Relaxed structures: Ibam SiSe2(100) on P63/mmc WSe2(0001)

1 cell of SiSe2(100) on 6 of WSe2(0001), with [001] along [1-100]; the film is strained by +2.7% and −2.3% in the plane and −0.8% along its normal. The learned potential PET-MAD placed the film on the substrate, for up to three pairs of terminations. DFT then relaxed up to 6 Å on each side of the interface, with the rest of the substrate held and the rest of the film rigid, and the same atoms of each slab alone.

The strained slab of Ibam SiSe2(100) alone (24 Se and 12 Si atoms), relaxed in r2SCAN+rVV10:
36
Lattice="0 5.7146 0 -9.8979 0 0 0 0 30.72" pbc="T T F"
Se -9.481 1.707 6.647
Se -2.034 4.565 6.644
Si -0.809 0.278 7.915
Si -0.809 3.135 7.917
Se -2.054 1.706 9.172
Se -9.466 4.565 9.175
Se -6.968 1.694 9.605
Se -4.543 4.563 9.604
Si -5.757 0.271 10.901
Si -5.753 3.126 10.883
Se -4.543 1.709 12.174
Se -6.962 4.545 12.178
Se -9.49 1.709 12.573
Se -2.021 4.546 12.577
Si -0.805 0.271 13.852
Si -0.805 3.126 13.874
Se -2.013 1.687 15.157
Se -9.492 4.566 15.153
Se -6.97 1.688 15.556
Se -4.541 4.566 15.552
Si -5.754 3.128 16.831
Si -5.754 0.269 16.852
Se -4.543 1.709 18.132
Se -6.962 4.545 18.136
Se -9.49 1.709 18.53
Se -2.021 4.546 18.535
Si -0.809 0.273 19.805
Si -0.804 3.127 19.822
Se -2.017 1.697 21.102
Se -9.491 4.565 21.097
Se -4.52 4.564 21.539
Se -7.008 1.704 21.552
Si -5.758 0.277 22.802
Si -5.761 3.135 22.8
Se -4.525 1.71 24.063
Se -6.979 4.563 24.076
